Relaxed point defects in CaTiO3 (Pm-3m)

Each is one defect in a periodic cell, named by the atoms that it adds and removes. Nearby atoms may have rearranged, and its site needn't be the most stable one. Unless it was free, the lattice is the bulk crystal's, which may come from another functional.

One Ti vacancy (Ca16O48Ti15), relaxed in r2SCAN:
79
Lattice="-7.7043 -7.7043 0 0 7.7043 7.7043 -7.7043 0 -7.7043" pbc="T T T"
Ca -11.504 -3.88 -7.504
Ti -9.64 -1.935 -5.749
O -11.501 -2.273 -5.572
O -9.503 0.042 -5.573
O -11.374 -5.549 -5.465
O -13.773 -4.078 -5.317
O -14.296 -5.414 -5.162
Ca -11.83 -7.478 -4.046
O -6.058 1.629 -3.968
Ca -11.893 -3.894 -3.889
Ca -7.736 -3.759 -3.858
O -9.277 -2.076 -3.88
O -5.96 -1.754 -3.874
O -9.173 2.064 -3.871
Ca -7.889 -0.03 -3.664
O -11.479 -5.517 -2.216
O -11.51 -2.293 -2.217
O -9.816 -0.026 -2.184
O -6.062 3.808 -2.228
Ti -9.615 -5.716 -1.959
Ti -13.513 -1.871 -1.882
Ti -9.739 -1.92 -1.936
Ti -5.81 -1.863 -1.943
O -5.406 0.017 -1.89
Ti -9.699 2.02 -1.94
Ti -5.842 1.984 -1.79
O -9.273 -3.87 -1.672
O -7.646 -1.647 -1.67
O -13.055 -0.061 -1.702
O -9.295 3.851 -1.701
O -7.644 1.618 -1.622
Ca -3.795 0.096 -0.198
O -5.537 5.336 -0.06
Ca -11.385 -3.791 -0.026
Ca -7.498 -3.678 -0.026
O -5.529 -2.284 -0.004
O -9.905 -1.734 -0.028
O -2.184 -1.648 -0.025
Ca -0.223 -0.052 0.039
Ca -8.152 -0.018 -0.02
O -9.906 1.737 -0.044
O -2.065 1.677 0.03
O -5.407 2.209 -0.027
Ca -7.593 3.913 0.016
Ca -11.677 0.272 0.138
O -7.669 5.863 1.545
O -7.615 -1.671 1.618
O -5.262 -0.005 1.619
O -7.636 1.569 1.556
O -9.316 3.849 1.643
O -9.181 -3.932 1.657
O -13.201 -0.182 1.673
Ti -5.763 -1.698 1.867
Ti -5.815 5.81 1.851
Ti -9.695 -1.94 1.977
Ti -5.904 1.906 1.969
Ti -9.643 1.991 1.987
Ti -2.057 1.99 2.013
O -9.835 -0.053 2.13
O -3.788 5.339 2.094
O -3.787 2.187 2.249
O -6.064 3.731 2.205
O -9.313 -2.103 3.83
O -5.907 -1.645 3.796
O -5.973 1.49 3.783
O -9.151 2.09 3.852
Ca -4.244 3.89 3.865
Ca -0.087 3.921 3.903
Ca -7.891 -0.013 3.951
Ca -4.04 0.065 3.969
O -3.794 2.15 5.376
O -6.101 3.815 5.456
O -2.199 7.681 5.489
O -3.838 5.424 5.571
Ti -2.047 5.799 5.763
Ti -5.847 1.943 5.86
O -7.653 -1.632 6
O -7.671 1.505 6.018
O -5.471 2.247 7.553

One interstitial Cu atom (Ca16CuO48Ti16, charge +3), loosely relaxed in r2SCAN:
81
Lattice="7.7043 7.7043 0 7.7043 0 -7.7043 0 7.7043 -7.7043" pbc="T T T"
O 9.99 11.587 -13.701
O 5.986 7.692 -13.594
O 9.378 7.737 -13.573
Ti 9.618 9.793 -13.387
Ti 13.368 13.459 -13.421
O 7.748 9.912 -13.152
O 13.194 11.552 -13.226
O 11.546 13.741 -13.127
O 6.165 5.931 -11.56
Ca 11.458 7.82 -11.574
Ca 7.544 7.855 -11.561
O 10.005 9.792 -11.558
Ca 15.206 11.664 -11.568
O 5.578 9.339 -11.538
Ca 11.459 11.72 -11.53
O 9.388 13.228 -11.506
O 11.606 13.732 -9.954
O 9.355 7.707 -9.932
O 7.742 9.936 -9.917
O 13.238 11.533 -9.893
Ti 5.742 5.766 -9.671
Ti 13.431 9.62 -9.651
Ti 9.561 13.369 -9.656
Ti 9.573 5.809 -9.618
Ti 5.743 9.629 -9.644
Ti 9.583 9.604 -9.612
O 7.758 5.46 -9.365
O 6.128 7.681 -9.392
O 3.885 9.329 -9.326
O 11.561 9.376 -9.349
O 9.927 11.557 -9.324
O 7.726 13.206 -9.281
O 9.298 1.9 -7.706
O 6.029 2.104 -7.706
Ca 7.688 3.767 -7.707
O 5.552 5.53 -7.705
O 13.14 5.687 -7.705
O 2.353 6.1 -7.705
O 9.857 6.111 -7.705
Ca 14.906 7.351 -7.704
Ca 7.811 7.525 -7.709
Ca 4.476 7.633 -7.707
Ca 11.606 7.653 -7.709
Cu 1.923 7.841 -7.707
O 9.319 9.378 -7.705
O 6.005 9.891 -7.705
Ca 3.98 11.384 -7.705
Ca 7.797 11.399 -7.705
Ca 11.697 11.396 -7.705
O 3.885 9.325 -6.085
O 11.559 9.373 -6.063
O 9.929 11.557 -6.089
O 7.726 13.206 -6.127
O 7.758 5.458 -6.047
O 6.13 7.68 -6.022
Ti 5.728 1.916 -5.766
Ti 1.858 5.664 -5.757
Ti 9.573 5.808 -5.798
Ti 5.745 9.63 -5.77
Ti 9.585 9.604 -5.8
Ti 5.744 5.762 -5.742
O 5.53 3.827 -5.519
O 3.903 6.033 -5.457
O 9.351 7.707 -5.479
O 7.742 9.935 -5.493
O 2.303 2.09 -3.852
Ca 3.757 4.018 -3.885
O 1.684 5.524 -3.905
O 5.58 9.336 -3.874
Ca 3.75 0.114 -3.834
Ca 7.502 3.96 -3.849
O 6.166 5.933 -3.85
Ca 7.545 7.854 -3.847
O 3.843 6.037 -2.281
O 7.749 9.914 -2.258
O 5.492 3.848 -2.184
Ti 1.911 2.089 -2.026
Ti 5.667 5.756 -1.993
O 5.987 7.692 -1.814
O 9.38 7.736 -1.842
O 2.285 3.883 -1.711

One interstitial Cu atom (Ca16CuO48Ti16, charge +1), loosely relaxed in r2SCAN:
81
Lattice="7.7043 7.7043 0 7.7043 0 -7.7043 0 7.7043 -7.7043" pbc="T T T"
O 9.952 11.526 -13.763
O 5.982 7.702 -13.618
Ti 9.632 9.692 -13.421
Ti 13.409 13.498 -13.435
O 7.693 9.893 -13.161
O 13.194 11.563 -13.228
O 9.381 7.675 -13.064
O 11.568 13.73 -13.137
O 6.206 5.934 -11.563
Ca 11.365 7.834 -11.551
Ca 7.561 7.903 -11.54
O 5.515 9.327 -11.541
O 9.976 9.861 -11.55
Ca 11.434 11.732 -11.542
Ca 15.26 11.656 -11.548
O 9.428 13.074 -11.544
O 11.622 13.741 -9.982
O 9.352 7.669 -9.921
O 7.691 9.92 -9.939
O 13.202 11.538 -9.903
Ti 5.757 5.781 -9.674
Ti 5.785 9.673 -9.664
Ti 13.445 9.664 -9.653
Ti 9.571 13.512 -9.672
Ti 9.58 5.785 -9.644
Ti 9.63 9.673 -9.607
O 7.75 5.437 -9.357
O 6.145 7.688 -9.388
O 3.843 9.313 -9.331
O 11.531 9.355 -9.335
O 9.894 11.526 -9.337
O 7.741 13.25 -9.283
O 9.178 1.769 -7.706
O 6.022 2.118 -7.708
Ca 7.814 3.726 -7.704
Ca 3.92 3.828 -7.705
O 5.532 5.567 -7.709
O 13.165 5.685 -7.708
O 2.391 5.942 -7.703
O 9.873 6.078 -7.704
Ca 7.862 7.501 -7.705
Ca 11.597 7.633 -7.706
Ca 14.992 7.553 -7.708
Cu 2.053 7.736 -7.702
Ca 4.515 7.697 -7.707
O 9.265 9.379 -7.706
O 5.963 9.907 -7.711
Ca 3.973 11.417 -7.704
Ca 7.845 11.454 -7.705
O 7.752 5.435 -6.056
O 3.845 9.312 -6.086
O 11.534 9.353 -6.076
O 9.897 11.526 -6.07
O 7.742 13.247 -6.128
O 6.144 7.688 -6.029
Ti 5.736 1.956 -5.752
Ti 9.583 5.784 -5.772
Ti 9.628 9.671 -5.798
Ti 1.867 5.809 -5.743
Ti 5.761 5.782 -5.739
Ti 5.778 9.673 -5.743
O 5.493 3.832 -5.514
O 9.35 7.67 -5.49
O 7.692 9.925 -5.476
O 3.92 6.036 -5.428
O 2.268 2.156 -3.861
Ca 3.726 4.026 -3.87
Ca 7.557 3.952 -3.862
O 1.723 5.37 -3.865
O 6.205 5.933 -3.853
Ca 11.361 7.833 -3.857
Ca 7.561 7.902 -3.873
O 5.517 9.328 -3.877
O 3.863 6.022 -2.274
O 9.378 7.674 -2.343
O 7.689 9.889 -2.252
O 5.491 3.857 -2.19
Ti 1.931 1.989 -1.98
Ti 5.702 5.789 -1.978
O 5.977 7.701 -1.798
O 2.247 3.822 -1.646

One interstitial K atom (Ca16KO48Ti16, charge +1), loosely relaxed in r2SCAN:
81
Lattice="7.7043 7.7043 0 7.7043 0 -7.7043 0 7.7043 -7.7043" pbc="T T T"
O 13.843 15.328 -13.775
O 10.103 11.627 -13.595
Ti 9.705 9.817 -13.437
Ti 13.372 13.499 -13.352
O 9.342 7.677 -13.289
O 13.148 11.53 -13.113
O 11.577 13.827 -13.124
Ca 7.629 7.883 -11.621
Ca 11.403 7.874 -11.576
O 5.708 9.252 -11.573
Ca 15.239 11.691 -11.552
O 6.138 6.003 -11.515
O 9.973 9.818 -11.545
Ca 11.398 11.753 -11.494
O 9.446 13.184 -11.535
O 3.879 6.075 -9.869
O 9.331 7.696 -9.93
O 7.741 9.927 -9.851
O 13.207 11.542 -9.937
O 7.803 2.336 -9.799
Ti 13.376 9.693 -9.668
Ti 9.586 13.51 -9.672
Ti 9.583 5.846 -9.632
Ti 5.747 5.897 -9.613
Ti 5.748 9.667 -9.645
Ti 9.63 9.667 -9.637
O 3.932 9.238 -9.535
O 7.728 12.948 -9.458
O 7.746 5.493 -9.357
O 11.583 9.235 -9.442
O 10.022 11.498 -9.387
O 6.124 7.694 -9.316
K 7.806 1.073 -7.691
O 5.777 2.352 -7.691
Ca 3.907 3.853 -7.695
Ca 7.499 3.983 -7.696
O 5.559 5.511 -7.691
O 13.172 5.505 -7.692
O 2.088 5.949 -7.689
O 9.898 6.095 -7.691
Ca 7.841 7.594 -7.696
Ca 11.77 7.613 -7.694
Ca 3.765 7.73 -7.696
O 9.394 9.379 -7.694
O 2.218 9.711 -7.693
O 5.925 9.965 -7.694
Ca 7.891 11.214 -7.696
Ca 3.927 11.462 -7.697
Ca 7.487 14.136 -7.696
O 6.134 7.693 -6.063
O 2.32 3.794 -5.997
O 7.748 5.484 -6.026
O 3.936 9.236 -5.852
O 11.586 9.231 -5.94
O 7.731 12.951 -5.929
Ti 9.585 5.847 -5.77
Ti 5.752 5.898 -5.775
Ti 5.751 9.67 -5.753
Ti 9.631 9.665 -5.759
Ti 5.673 1.995 -5.725
Ti 1.887 5.81 -5.723
O 7.807 2.335 -5.583
O 3.883 6.07 -5.513
O 9.33 7.695 -5.457
O 7.744 9.93 -5.532
O 5.501 3.837 -5.441
Ca 3.69 4.046 -3.892
O 6.139 6.003 -3.867
Ca 3.697 0.171 -3.819
O 2.261 2.111 -3.842
Ca 7.537 3.986 -3.838
O 1.739 5.478 -3.847
Ca 7.629 7.88 -3.772
O 5.71 9.254 -3.813
O 5.441 3.827 -2.27
O 3.871 6.123 -2.261
O 9.34 7.678 -2.091
Ti 1.998 2.114 -1.957
Ti 5.665 5.792 -2.037
O 2.392 3.923 -1.787
O 6.134 7.626 -1.608
